Relaxed structures: Pm-3m ThTe(110) on C2/c GdNbO4(010)

4 cells of ThTe(110) on 3 of GdNbO4(010), with [001] along [102]; the film is strained by +0.7% and −4.0% in the plane and +1.5% along its normal. The learned potential PET-MAD placed the film on the substrate, for up to three pairs of terminations. DFT then relaxed up to 6 Å on each side of the interface, with the rest of the substrate held and the rest of the film rigid, and the same atoms of each slab alone.

The interface (24 Gd, 24 Nb, 96 O, 20 Te and 20 Th atoms), relaxed in r2SCAN+rVV10:
184
Lattice="5.4927 5.3099 0 -9.7922 5.3099 0 0 0 48" pbc="T T F"
O -4.947 4.219 6.749
O 0.148 4.219 6.749
O -6.989 6.413 6.748
O -1.894 6.413 6.748
O 3.201 6.413 6.748
O -4.549 9.529 6.749
Gd -3.622 2.656 7.735
Gd 1.473 2.656 7.735
Gd -3.224 7.966 7.735
Nb -5.971 5.312 7.793
Nb -0.876 5.312 7.793
Nb 4.219 5.312 7.793
O -0.046 1.275 8.614
O -7.194 4.035 8.61
O -2.099 4.035 8.61
O 2.996 4.035 8.61
O -4.743 6.585 8.614
O 0.352 6.585 8.614
O -4.59 3.988 9.426
O 0.505 3.988 9.426
O -7.348 6.632 9.425
O -2.253 6.632 9.425
O 2.842 6.632 9.425
O -4.192 9.298 9.426
Nb -8.519 5.311 10.196
Nb -3.424 5.311 10.196
Nb 1.671 5.312 10.196
Gd -1.073 2.656 10.439
Gd -5.771 7.965 10.439
Gd -0.675 7.966 10.439
O 0.057 0.846 11.315
O -7.301 4.465 11.312
O -2.206 4.465 11.312
O 2.889 4.465 11.312
O -4.641 6.155 11.315
O 0.454 6.156 11.315
O -2.429 1.815 12.189
O -4.816 3.495 12.189
O 0.279 3.495 12.189
O -7.126 7.125 12.189
O -2.031 7.125 12.189
O -4.418 8.805 12.189
Gd -5.971 5.31 13.084
Gd -0.876 5.31 13.084
Gd 4.219 5.31 13.084
Nb -3.622 2.655 13.331
Nb 1.473 2.655 13.331
Nb -3.225 7.965 13.331
O 0.322 1.356 14.151
O -2.472 3.954 14.151
O 2.623 3.954 14.151
O -4.375 6.666 14.151
O 0.72 6.666 14.151
O -2.074 9.264 14.151
O -2.226 1.356 14.856
O -5.019 3.954 14.856
O 0.076 3.954 14.856
O -6.923 6.665 14.856
O -1.828 6.666 14.856
O -4.621 9.264 14.856
Nb -1.075 2.655 15.677
Nb -5.772 7.965 15.677
Nb -0.677 7.965 15.677
Gd -8.518 5.31 15.924
Gd -3.424 5.31 15.924
Gd 1.671 5.31 15.924
O 0.119 1.815 16.819
O -2.268 3.495 16.819
O 2.826 3.495 16.819
O -4.579 7.125 16.819
O 0.517 7.125 16.819
O -1.871 8.805 16.819
O -4.777 4.47 17.696
O 0.318 4.47 17.696
O -7.165 6.15 17.696
O -2.07 6.15 17.696
O 3.025 6.15 17.696
O -4.38 9.78 17.696
Gd -3.622 2.655 18.591
Gd 1.473 2.655 18.591
Gd -3.225 7.965 18.591
Nb -5.971 5.31 18.838
Nb -0.876 5.31 18.838
Nb 4.219 5.31 18.838
O -0.123 1.299 19.659
O -7.122 4.01 19.659
O -2.027 4.011 19.659
O 3.068 4.011 19.659
O -4.82 6.609 19.659
O 0.275 6.609 19.659
O -4.574 4.011 20.363
O 0.521 4.011 20.363
O -7.368 6.609 20.363
O -2.273 6.609 20.363
O 2.822 6.609 20.363
O -4.176 9.321 20.363
Nb -8.518 5.31 21.184
Nb -3.424 5.31 21.184
Nb 1.671 5.31 21.184
Gd -1.075 2.655 21.431
Gd -5.772 7.965 21.431
Gd -0.677 7.965 21.431
O 0.08 0.84 22.326
O -7.325 4.47 22.326
O -2.23 4.47 22.326
O 2.865 4.47 22.326
O -4.617 6.15 22.326
O 0.478 6.15 22.326
O -2.442 1.828 23.249
O 0.267 3.536 23.184
O -7.117 7.113 23.154
O -1.997 7.122 23.232
O -4.419 8.799 23.174
O -4.826 3.479 23.269
Gd 4.211 5.32 24.045
Gd -5.956 5.294 24.071
Gd -0.878 5.327 24.124
Nb 1.48 2.664 24.282
Nb -3.224 7.978 24.339
Nb -3.636 2.641 24.421
O 0.203 1.453 25.069
O -2.434 3.944 25.223
O 2.69 3.93 25.176
O -4.401 6.662 25.187
O 0.685 6.666 25.24
O -1.945 9.186 25.183
O -7.042 6.658 25.752
O -4.504 9.289 25.772
O -2.307 1.348 25.944
O 0.176 3.986 25.907
O -4.933 3.941 26.043
O -1.912 6.66 26.033
Nb -5.762 7.957 26.413
Nb -1.042 2.659 26.62
Gd -8.525 5.342 26.738
Nb -0.748 8.017 26.761
Gd 1.737 5.249 26.928
Gd -3.434 5.315 26.999
O -0.006 1.655 27.676
O 3.216 3.582 27.84
O -4.908 6.886 27.796
O -2.008 3.696 27.935
O 0.333 6.862 27.988
O -1.804 9.117 27.968
Th -5.622 7.71 29.793
Th -8.102 4.732 30.094
Te -5.016 4.37 30.198
Te 3.899 5.715 30.224
Th 0.697 6.423 30.224
Te -2.457 6.855 30.206
Te 1.124 3.133 30.252
Th -1.962 3.657 30.269
Te -6.895 6.356 32.833
Th -0.219 1.686 32.91
Th 2.506 4.371 32.9
Th -3.776 5.675 32.907
Th -1.032 8.34 32.906
Te -4.168 8.983 32.875
Te -3.368 2.362 32.967
Te -0.633 5.015 32.969
Te 1.132 3.024 35.662
Th -2.002 3.688 35.662
Te -5.137 4.352 35.662
Th -8.272 5.015 35.662
Te 3.879 5.679 35.662
Th 0.744 6.343 35.662
Te -2.391 7.007 35.662
Th -5.525 7.671 35.662
Th -0.241 1.704 38.444
Te -3.377 2.365 38.378
Th 2.505 4.359 38.444
Te -0.631 5.02 38.378
Th -3.764 5.687 38.444
Te -6.9 6.347 38.378
Th -1.018 8.342 38.444
Te -4.154 9.002 38.378
Th -2.009 3.695 40.95
Th -8.279 5.022 40.95
Th 0.737 6.35 40.95
Th -5.532 7.677 40.95
Te 1.127 3.03 41.325
Te -5.142 4.358 41.325
Te 3.873 5.685 41.325
Te -2.396 7.013 41.325

The strained slab of Pm-3m ThTe(110) alone (20 Te and 20 Th atoms), relaxed in r2SCAN+rVV10:
40
Lattice="5.4927 5.3099 0 -9.7922 5.3099 0 0 0 25.6" pbc="T T F"
Te 1.041 3.14 7.158
Te -5.229 4.467 7.158
Te 3.787 5.795 7.158
Te -2.482 7.122 7.158
Th -2.094 3.804 7.465
Th -8.363 5.132 7.465
Th 0.652 6.459 7.465
Th -5.617 7.787 7.465
Th -0.332 1.812 10.01
Te -3.466 2.475 10.049
Th 2.414 4.467 10.01
Te -0.72 5.13 10.05
Th -3.855 5.794 10.01
Te -6.989 6.458 10.05
Th -1.108 8.449 10.01
Te -4.243 9.113 10.05
Te 1.043 3.139 12.801
Th -2.092 3.803 12.801
Te -5.227 4.466 12.801
Th -8.361 5.13 12.801
Te 3.789 5.794 12.801
Th 0.654 6.457 12.801
Te -2.48 7.121 12.801
Th -5.615 7.785 12.801
Te -3.467 2.479 15.517
Te -0.721 5.134 15.517
Te -6.99 6.462 15.517
Te -4.243 9.116 15.517
Th -0.331 1.819 15.582
Th 2.415 4.474 15.582
Th -3.854 5.801 15.582
Th -1.108 8.456 15.582
Th -2.099 3.809 18.088
Th -8.368 5.137 18.088
Th 0.647 6.464 18.088
Th -5.622 7.792 18.088
Te 1.038 3.145 18.464
Te -5.232 4.472 18.464
Te 3.784 5.8 18.464
Te -2.485 7.127 18.464
